Relaxed surfaces of CsAlS3 (P21/c)

Miller indices refer to the conventional cell with roughly a = 7.5 Å, b = 12.4 Å, c = 6.3 Å, beta = 107.7°. A slab's termination, or an adsorbate's site, needn't be the most stable one. Unless it was free, the lattice is the bulk crystal's, which may come from another functional.

A (110) slab (8 Al, 8 Cs and 24 S atoms), relaxed in r2SCAN+rVV10:
40
Lattice="6.2559 0 0 -2.2734 14.3863 0 0 0 26.8084" pbc="T T F"
S 2.66 1.747 8.332
Cs 0.424 12.493 8.356
Cs 2.129 5.34 8.51
S 1.886 9.074 8.568
S 3.324 10.583 8.929
S 5.803 0.037 9.324
S -1.169 7.439 9.482
S 5.433 3.73 9.564
Al 4.392 1.718 9.722
Al 1.247 1.311 10.001
Al 4.406 9.367 10.49
Al 1.269 8.942 10.756
S 0.614 3.253 11.035
S 0.193 6.964 11.025
S -0.15 10.6 11.26
S 2.319 0.118 11.605
S 3.76 1.628 11.925
S 2.995 8.902 12.169
Cs 3.671 5.284 12.392
Cs 2.912 12.553 12.421
Cs 0.506 1.682 14.387
Cs -0.252 8.951 14.417
S 0.423 5.333 14.639
S -0.341 12.607 14.883
S 1.099 14.117 15.203
S 3.569 3.635 15.549
S 3.225 7.27 15.783
S 2.804 10.981 15.774
Al 2.15 5.293 16.052
Al 5.268 4.868 16.319
Al 2.172 12.924 16.807
Al -0.974 12.517 17.087
S 4.242 10.505 17.244
S 4.588 6.795 17.326
S 3.871 14.198 17.485
S 0.094 3.652 17.879
S 1.533 5.161 18.24
Cs 1.29 8.895 18.299
Cs 2.995 1.742 18.453
S 0.759 12.488 18.476

A (010) slab (4 Al, 4 Cs and 12 S atoms), relaxed in r2SCAN+rVV10:
20
Lattice="6.2559 0 0 -2.2734 7.1552 0 0 0 26.7864" pbc="T T F"
S 1.503 2.116 8.142
Cs -0.295 5.237 8.368
S 4.979 0.105 9.295
S 2.89 3.195 9.316
Al 0.435 1.354 9.982
Al 3.566 1.36 10.483
S 1.853 0.13 11.221
S -0.177 3.173 11.221
S 4.611 2.143 12.333
Cs 2.773 5.338 12.374
Cs 1.21 1.818 14.413
S -0.628 5.013 14.454
S 4.16 3.982 15.565
S 2.13 7.025 15.566
Al 0.416 5.796 16.304
Al 3.548 5.801 16.804
S 1.092 3.96 17.471
S -0.996 7.05 17.492
Cs 4.278 1.918 18.419
S 2.48 5.039 18.645

A (22-1) slab (16 Al, 16 Cs and 48 S atoms), relaxed in r2SCAN+rVV10 with the first 20 atoms held:
80
Lattice="12.4909 0 0 2.2353 14.3923 0 0 0 28.4454" pbc="T T F"
Al 3.999 6.118 13.54
Al 3.693 13.28 13.598
S 6.108 6.759 13.876
Cs 13.004 10.43 13.887
S 6.781 13.916 13.868
Cs 12.307 3.146 14.04
S 5.245 3.192 13.955
S 13.402 6.671 13.952
S 7.574 10.38 13.97
S 14.074 13.894 13.983
Cs 8.205 0.539 14.405
S 2.775 0.493 14.491
S 8.672 4.183 14.463
S 2.681 7.697 14.476
S 9.344 11.406 14.493
S 3.475 4.161 14.577
Cs 9.743 7.647 14.559
S 4.147 11.318 14.57
Al 6.563 4.797 14.847
Al 6.257 11.96 14.906
S 4.507 1.14 8.094
S 6.897 9.789 8.215
S 8.501 0.776 8.307
S 5.26 3.172 8.275
Cs 10.564 3.89 8.342
S 10.449 7.956 8.266
S 6.393 7.691 8.41
Cs 12.256 11.214 8.546
Al 6.503 1.467 8.993
Al 8.42 8.379 9.021
Al 11.267 7.897 10.376
Al 8.738 0.674 10.538
S 13.411 8.463 10.605
S 11.894 1.269 10.684
S 12.582 4.91 10.919
S 2.478 12.111 10.894
Cs 7.041 4.921 11.008
Cs 7.926 12.226 10.951
S 6.69 1.296 11.215
Cs 3.151 2.308 11.183
S 8.365 8.351 11.265
Cs 4.722 9.348 11.289
S 10.151 2.216 11.41
S 10.767 5.9 11.367
S 3.539 5.961 11.363
S 4.251 13.146 11.388
S 11.545 13.075 11.399
S 10.132 9.48 11.537
Al 1.42 6.568 11.695
Al 13.652 13.73 11.777
Al 9.094 4.347 16.668
Al 8.836 11.509 16.75
S 12.614 8.597 16.908
S 10.36 1.469 17.035
S 11.202 5.002 17.046
S 6.004 4.931 17.058
S 6.717 12.116 17.083
S 11.979 12.177 17.078
S 1.331 2.388 17.23
Cs 5.534 8.729 17.156
S 1.89 9.726 17.181
Cs 4.87 1.377 17.263
Cs 3.214 13.156 17.438
Cs 2.33 5.851 17.495
S 10.165 13.167 17.526
S 7.778 5.966 17.551
S 8.617 2.416 17.762
S 9.335 9.614 17.84
Al 11.774 3.011 17.907
Al 11.48 10.18 18.069
Al 1.836 9.699 19.425
Al 1.517 2.218 19.453
Cs 10.49 6.864 19.9
S 3.862 10.386 20.036
S 12.01 2.909 20.138
Cs 12.182 14.187 20.103
S 2.76 0.513 20.17
S 3.359 8.288 20.231
S 12.298 10.122 20.179
S 3.514 2.545 20.351

A (12-1) slab (12 Al, 12 Cs and 36 S atoms), relaxed in r2SCAN+rVV10 with the first 20 atoms held:
60
Lattice="8.1889 0 0 2.1039 16.5918 0 0 0 28.446" pbc="T T F"
S 9.351 13.979 12.302
Al 6.797 7.042 12.541
S 7.122 3.853 12.645
Cs 4.47 12.084 12.723
S 5.505 5.195 12.859
S 5.601 8.788 13.334
Cs 0.845 0.424 13.409
S 8.705 6.995 13.694
S 6.151 15.044 13.976
Al 8.06 13.908 14.174
Al 8.318 4.869 14.272
S 2.038 3.733 14.47
S 7.672 11.782 14.752
Cs 5.24 1.761 15.037
S 2.588 9.989 15.112
S 2.683 13.582 15.587
Cs 3.719 6.693 15.723
S 9.256 14.923 15.801
Al 9.581 11.735 15.905
S 7.027 4.797 16.144
S 2.462 2.214 8.353
S 4.203 7.202 8.474
S 2.666 8.643 8.651
Cs 9.91 15.346 8.874
Al 3.746 10.584 9.038
S 5.906 10.387 9.245
Cs 5.91 4.071 9.399
S 2.532 12.212 9.509
S 0.921 2.335 9.88
Al 5.473 8.325 9.952
Al 2.785 1.112 10.248
S 7.327 7.185 10.385
S 4.703 15.549 10.563
Cs 2.225 5.544 10.941
S 7.724 13.621 10.999
S 5.726 0.66 11.435
Cs 8.81 10.259 11.599
S 4.154 2.037 11.76
S 4.117 8.481 11.85
Al 6.568 15.379 11.793
S 4.072 10.296 16.596
S 1.931 0.148 16.686
Al 1.62 3.398 16.653
Cs 7.568 8.517 16.847
S 0.359 1.525 17.011
S 8.654 5.155 17.447
Cs 5.963 13.233 17.505
S 3.486 3.228 17.884
S 9.051 11.592 18.061
Al 3.3 1.073 18.198
Al 2.716 10.452 18.494
S 7.268 16.442 18.567
S 5.657 6.565 18.937
Cs 2.279 14.706 19.047
S 2.283 8.389 19.201
Al 4.443 8.193 19.408
Cs 6.468 3.431 19.572
S 5.523 10.134 19.795
S 3.986 11.575 19.972
S 5.727 16.563 20.093

A (001) slab (8 Al, 8 Cs and 24 S atoms), relaxed in r2SCAN+rVV10 with the first 20 atoms held:
40
Lattice="7.5076 0 0 0 12.4808 0 0 0 26.7782" pbc="T T F"
Al 6.773 2.873 11.229
S 1.21 4.053 11.171
S 3.091 7.278 11.318
S 5.109 10.332 11.592
Cs 3.285 1.039 11.671
Cs 6.995 7.28 12.126
S 5.171 4.091 12.205
S 7.189 1.037 12.479
Al 3.507 9.114 12.568
S 1.562 10.293 12.626
S 0.263 2.188 14.152
Al 5.825 3.367 14.21
S 2.144 11.444 14.299
S 4.162 8.39 14.573
Cs 2.338 5.201 14.653
Cs 6.048 11.441 15.107
S 4.224 2.149 15.186
S 6.242 5.203 15.46
Al 2.56 9.608 15.549
S 0.615 8.428 15.607
S 5.383 10.057 7.659
S 2.646 1.907 8.266
S 6.348 8.331 8.562
Cs 4.36 5.072 8.658
Al 0.949 2.956 8.884
Cs 0.688 11.431 9.056
S 6.406 2.14 9.174
S 0.816 5.176 9.408
S 2.681 8.367 9.553
Al 4.678 9.371 9.632
Al 4.654 3.11 17.146
S 6.652 4.114 17.225
S 1.009 7.304 17.37
S 2.926 10.34 17.604
Cs 1.136 1.05 17.722
Al 0.876 9.525 17.894
Cs 4.973 7.408 18.12
S 2.984 4.15 18.216
S 6.686 10.574 18.512
S 3.949 2.423 19.119

A (111) slab (12 Al, 12 Cs and 36 S atoms), relaxed in r2SCAN+rVV10 with the first 20 atoms held:
60
Lattice="11.1331 0 0 4.7928 13.1124 0 0 0 27.4243" pbc="T T F"
Al 6.88 1.099 12.017
S 8.958 3.541 12.035
S 5.004 2.269 12.358
S 11.354 12.072 12.671
S 12.864 8.656 12.759
Cs 1.301 3.156 13.222
S 8.553 1.917 13.324
Al 3.405 7.228 13.342
Cs 8.983 9.602 13.565
S 5.28 8.377 13.748
S 7.401 12.916 13.676
Cs 14.83 11.691 13.859
Al 4.483 0.953 14.082
S 10.468 6.264 14.101
Cs 6.587 5.025 14.202
S 10.95 12.638 14.665
S 12.459 9.222 14.753
S 2.884 5.912 15.066
S 10.063 4.64 15.389
Al 12.141 7.082 15.407
S 2.569 2.711 7.347
Al 11.875 2.312 8.533
S 9.99 3.455 8.568
S 6.478 9.807 8.769
S 0.375 0.153 9.029
S 2.576 3.247 9.45
Cs 5.911 4.362 9.355
S 7.338 1.097 9.829
Cs 13.549 10.879 9.822
Cs 8.597 12.966 9.817
Al 8.189 8.936 9.925
S 10.173 9.639 9.923
Al 9.253 2.176 10.235
S 4.04 7.449 10.265
Cs 11.317 6.292 10.435
S 6.244 10.339 10.821
S 10.809 0.678 10.954
S 7.643 7.092 11.076
S 3.703 5.843 11.602
Al 5.758 8.212 11.555
S 4.184 2.338 15.822
Al 6.922 13.081 15.869
S 11.378 1.089 16.348
S 8.212 7.503 16.471
S 6.436 10.955 16.604
Cs 7.704 1.889 16.989
S 3.847 0.732 17.159
Al 9.767 6.005 17.19
S 13.641 11.654 17.501
Al 15.625 12.358 17.5
S 11.683 7.084 17.595
Cs 4.083 8.327 17.607
Cs 10.265 10.414 17.602
S 5.312 4.934 17.975
Cs 1.977 3.819 18.069
S 7.513 8.028 18.396
S 6.203 11.486 18.655
S 9.031 4.726 18.856
Al 7.145 5.869 18.891
S 5.319 5.47 20.077

A (112) slab (20 Al, 20 Cs and 60 S atoms), relaxed in r2SCAN+rVV10 with the first 36 atoms held:
100
Lattice="14.5648 0 0 -5.8486 15.6687 0 0 0 28.2097" pbc="T T F"
S 1.053 2.815 11.841
S 11.885 2.918 11.958
S 4.241 15.364 12.166
Al 9.872 1.917 12.307
Cs 7.914 15.32 12.27
Al 0.088 9.516 12.404
S 8.981 8.664 12.659
Cs 0.654 15.527 12.676
Cs 7.122 5.502 13.086
S -1.205 12.365 13.103
Al 7.687 11.513 13.358
Al 3.753 3.443 13.454
Cs -0.138 5.709 13.492
S 3.535 5.665 13.596
S 1.739 2.443 13.804
S 12.571 2.545 13.92
S 10.775 5.692 14.04
S 9.557 12.573 13.977
S 8.914 2.506 14.233
S 7.696 9.388 14.17
S 5.899 12.534 14.289
S 2.167 12.637 14.406
S 0.371 9.415 14.614
Cs 4.044 9.37 14.718
Al 0.153 11.636 14.755
Al 10.783 3.566 14.852
S 5.111 2.714 15.107
Cs -3.216 9.578 15.124
Cs -2.597 15.221 15.534
S 9.489 6.416 15.551
Al 3.817 5.564 15.806
Al 8.599 13.163 15.902
Cs 4.708 15.428 15.94
S 8.381 15.384 16.044
S 6.585 12.162 16.252
S 2.853 12.264 16.368
Cs 6.191 1.968 8.263
S -1.478 6.473 8.264
S 3.956 13.959 8.473
Cs 13.47 2.044 8.648
S 2.537 1.924 8.672
S 6.796 5.322 8.943
S 9.023 14.468 8.887
Al 6.82 7.418 9.077
S 8.635 8.7 9.095
S 9.737 1.933 9.153
S 4.986 8.739 9.21
S 1.961 14.352 9.248
Al -3.715 15.439 9.171
S 1.286 8.751 9.511
S -0.438 5.351 9.803
Cs 3.285 5.722 9.778
Al -0.577 7.605 9.947
S -1.74 14.621 9.979
Al 3.707 15.524 10.005
Cs 10.31 5.777 10.273
Cs -3.636 11.625 10.507
S 8.494 2.66 10.708
Al 2.9 1.971 10.86
Al 7.719 9.478 10.954
Cs 3.718 11.619 10.979
S 5.714 8.348 11.17
S 7.392 11.654 11.163
S 4.771 2.922 11.535
S 1.899 8.474 11.522
S -2.937 15.43 11.544
S -1.741 8.429 11.644
S 0.1 11.648 11.61
S 3.806 3.431 16.6
S 5.647 6.65 16.565
S 2.006 6.605 16.688
S -0.865 12.157 16.675
S 0.994 15.318 16.665
S 11.079 3.425 17.047
S -1.808 6.731 17.04
Cs 0.188 3.46 17.231
Al 10.752 5.602 17.256
Al 1.006 13.109 17.349
S -4.589 12.42 17.502
Cs 7.541 3.455 17.703
Cs 8.16 9.302 17.937
S 5.646 0.459 18.23
Al -5.65 15.224 18.205
Al 4.482 7.474 18.263
Cs 0.621 9.358 18.432
S 4.344 9.729 18.406
S 2.62 6.329 18.699
S 1.945 0.727 18.962
S -1.08 6.341 19
Al 1.773 15.309 19.039
S 9.836 6.379 19.115
Al 11.651 7.661 19.133
S 8.734 13.146 19.057
S 9.448 0.612 19.322
S -2.89 9.758 19.267
S 1.369 13.155 19.537
Cs 5.001 13.035 19.561
S -0.05 1.12 19.736
S 5.384 8.607 19.946
Cs -2.286 13.111 19.946

A (102) slab (20 Al, 20 Cs and 60 S atoms), relaxed in r2SCAN+rVV10 with the first 36 atoms held:
100
Lattice="12.4808 0 0 0 17.9299 0 0 0 28.8242" pbc="T T F"
S 4.091 4.784 12.215
S 2.149 13.749 12.215
S 4.053 1.095 12.419
S 2.188 10.06 12.419
Cs 7.28 3.037 12.747
Cs 11.441 12.002 12.747
S 1.037 2.972 13.145
S 5.203 11.937 13.145
S 11.444 8.335 13.183
S 7.278 17.3 13.183
Cs 5.201 8.27 13.581
Cs 1.039 17.235 13.581
S 10.293 1.247 13.908
S 8.428 10.212 13.908
S 8.39 6.523 14.113
S 10.332 15.488 14.113
Al 3.367 4.833 14.324
Al 2.873 13.798 14.324
Al 9.608 8.359 14.501
Al 9.114 17.324 14.501
S 2.149 6.669 14.711
S 4.091 15.634 14.711
S 2.188 2.98 14.916
S 4.053 11.945 14.916
Cs 11.441 4.922 15.243
Cs 7.28 13.887 15.243
S 5.203 4.857 15.641
S 1.037 13.822 15.641
S 11.444 1.255 15.68
S 7.278 10.22 15.68
Cs 5.201 1.19 16.078
Cs 1.039 10.155 16.078
S 8.428 3.132 16.405
S 10.293 12.097 16.405
S 10.332 8.408 16.609
S 8.39 17.373 16.609
S 9.825 3.188 7.857
S 8.896 12.152 7.857
Cs 5.099 4.678 8.731
Cs 1.142 13.642 8.731
S 8.208 6.429 8.938
S 10.513 15.394 8.938
S 8.138 2.603 9.093
S 10.583 11.568 9.093
Al 9.232 4.519 9.516
Al 9.489 13.484 9.516
S 2.18 2.712 9.741
S 4.053 7.838 9.701
S 4.06 11.677 9.741
S 2.188 16.803 9.701
Al 3.118 0.712 10.029
Al 3.123 9.677 10.029
Cs 11.397 1.006 10.09
Cs 7.324 9.971 10.09
S 5.267 1.049 10.663
S 0.974 10.014 10.663
S 7.232 6.421 10.82
S 11.489 15.386 10.82
Cs 1.031 6.441 11.084
Cs 5.209 15.406 11.084
S 10.29 8.335 11.419
S 8.431 17.3 11.419
S 10.323 4.63 11.452
S 8.398 13.595 11.452
Al 2.863 2.992 11.841
Al 3.377 11.957 11.841
Al 9.144 6.466 12.003
Al 9.577 15.431 12.003
Al 2.904 6.726 16.821
Al 3.336 15.691 16.821
Al 9.617 1.235 16.984
Al 9.104 10.2 16.984
S 4.05 4.857 17.405
S 4.083 8.562 17.373
S 2.191 13.822 17.405
S 2.158 17.527 17.373
Cs 7.271 6.751 17.741
Cs 11.45 15.716 17.741
S 0.991 6.771 18.004
S 5.249 15.736 18.004
S 7.214 3.178 18.161
S 11.507 12.143 18.161
Cs 1.083 3.221 18.734
Cs 5.157 12.186 18.734
Al 9.363 3.515 18.796
Al 9.358 12.48 18.796
S 10.3 1.515 19.083
S 10.293 5.354 19.123
S 8.421 10.48 19.083
S 8.428 14.319 19.123
Al 2.992 8.673 19.308
Al 3.249 17.638 19.308
S 4.343 1.624 19.731
S 1.898 10.589 19.731
S 1.968 6.763 19.886
S 4.273 15.728 19.886
Cs 11.339 8.514 20.094
Cs 7.382 17.479 20.094
S 2.656 1.039 20.967
S 3.585 10.004 20.967

A (10-2) slab (16 Al, 16 Cs and 48 S atoms), relaxed in r2SCAN+rVV10 with the first 28 atoms held:
80
Lattice="12.4808 0 0 0 14.4121 0 0 0 28.2714" pbc="T T F"
S 4.053 2.951 11.993
S 2.188 10.157 11.993
Al 9.114 0.282 12.315
Al 9.608 7.488 12.315
Al 2.873 4.698 12.851
Al 3.367 11.904 12.851
S 10.293 2.029 13.172
S 8.428 9.235 13.172
Cs 7.28 4.125 13.575
Cs 11.441 11.331 13.575
S 1.037 3.802 13.817
S 5.203 11.008 13.817
S 10.332 6.063 13.87
S 8.39 13.269 13.87
S 4.091 5.753 14.402
S 2.149 12.959 14.402
S 11.444 0.807 14.455
S 7.278 8.013 14.455
Cs 5.201 0.484 14.696
Cs 1.039 7.691 14.696
S 2.188 2.58 15.099
S 4.053 9.786 15.099
Al 9.114 7.117 15.421
Al 9.608 14.323 15.421
Al 3.367 4.327 15.956
Al 2.873 11.533 15.956
S 8.428 1.658 16.278
S 10.293 8.864 16.278
S 3.693 5.916 7.713
S 2.547 13.122 7.713
S 2.286 4.259 7.995
S 3.955 11.465 7.995
Cs 4.638 1.481 8.468
Cs 1.603 8.687 8.468
S 12.253 1.748 8.757
S 6.468 8.954 8.757
Al 10.539 0.935 9.622
Al 8.182 8.141 9.622
S 8.645 2.159 9.735
Al 3.357 5.112 9.731
S 10.076 9.365 9.735
Al 2.883 12.318 9.731
Cs 11.502 4.708 10.26
Cs 7.219 11.914 10.26
S 5.168 4.164 10.662
S 1.073 11.37 10.662
S 8.337 6.337 10.868
S 10.384 13.543 10.868
S 7.4 1.197 11.152
S 11.321 8.403 11.152
S 2.142 6.124 11.292
S 4.099 13.33 11.292
Cs 1.132 0.81 11.817
Cs 5.109 8.016 11.817
Cs 11.349 3.799 16.454
Cs 7.372 11.005 16.454
S 8.382 5.691 16.979
S 10.339 12.897 16.979
S 5.081 3.413 17.119
S 1.16 10.619 17.119
S 2.096 5.479 17.404
S 4.144 12.685 17.404
S 7.313 0.446 17.61
S 11.408 7.652 17.61
Cs 5.262 7.107 18.012
Cs 0.979 14.313 18.012
S 3.835 2.451 18.537
Al 9.597 6.703 18.54
S 2.405 9.657 18.537
Al 9.124 13.909 18.54
Al 1.942 3.674 18.65
Al 4.299 10.88 18.65
S 0.228 2.862 19.514
S 6.012 10.068 19.514
Cs 7.843 3.128 19.803
Cs 10.878 10.334 19.803
S 10.195 0.351 20.276
S 8.526 7.557 20.276
S 9.934 5.899 20.559
S 8.787 13.105 20.559

A (101) slab (12 Al, 12 Cs and 36 S atoms), relaxed in r2SCAN+rVV10 with the first 20 atoms held:
60
Lattice="11.1331 0 0 0 12.4808 0 0 0 27.8915" pbc="T T F"
Al 6.88 2.873 12.244
S 5.004 4.091 12.211
S 1.326 11.444 12.358
S 10.468 8.428 12.644
Cs 1.301 5.201 12.76
Cs 6.587 7.28 13.121
S 8.553 4.053 13.237
S 6.561 1.037 13.523
Al 1.008 9.608 13.637
S 2.884 8.39 13.67
S 2.608 2.149 14.221
Al 4.483 3.367 14.255
S 10.063 7.278 14.368
S 8.071 10.293 14.654
Cs 10.037 1.039 14.771
Cs 4.191 11.441 15.131
S 6.157 2.188 15.247
S 4.165 5.203 15.534
Al 9.745 9.114 15.647
S 0.487 10.332 15.681
S 9.864 4.095 8.163
S 7.582 9.78 8.338
S 4.129 8.207 8.618
Cs 5.798 5.051 8.719
Al 0.629 3.165 8.864
S 2.466 4.171 8.995
Cs 0.345 7.177 9.101
S 0.275 0.991 9.376
Al 5.867 9.206 9.615
S 7.824 8.071 9.658
Al 9.135 3.349 10.11
S 7.306 2.107 10.189
S 3.713 7.237 10.458
S 1.703 10.284 10.634
Cs 3.593 1.121 10.701
S 10.915 2.211 11.048
Cs 8.936 11.406 11.116
S 8.942 5.157 11.473
S 5.318 10.321 11.458
Al 3.402 9.141 11.619
Al 2.089 2.901 16.272
S 0.173 4.081 16.433
S 7.683 11.397 16.418
Cs 7.688 5.166 16.775
S 5.709 8.451 16.844
Cs 1.898 7.362 17.19
S 3.788 4.043 17.258
S 1.779 0.997 17.434
S 9.318 8.348 17.703
Al 7.489 9.59 17.782
S 8.8 1.831 18.234
Al 10.758 2.966 18.277
S 5.217 7.231 18.516
Cs 5.146 0.937 18.791
S 3.025 10.411 18.897
Al 4.863 9.406 19.027
Cs 10.827 11.291 19.173
S 1.362 1.966 19.274
S 9.042 3.539 19.554
S 6.76 10.335 19.728
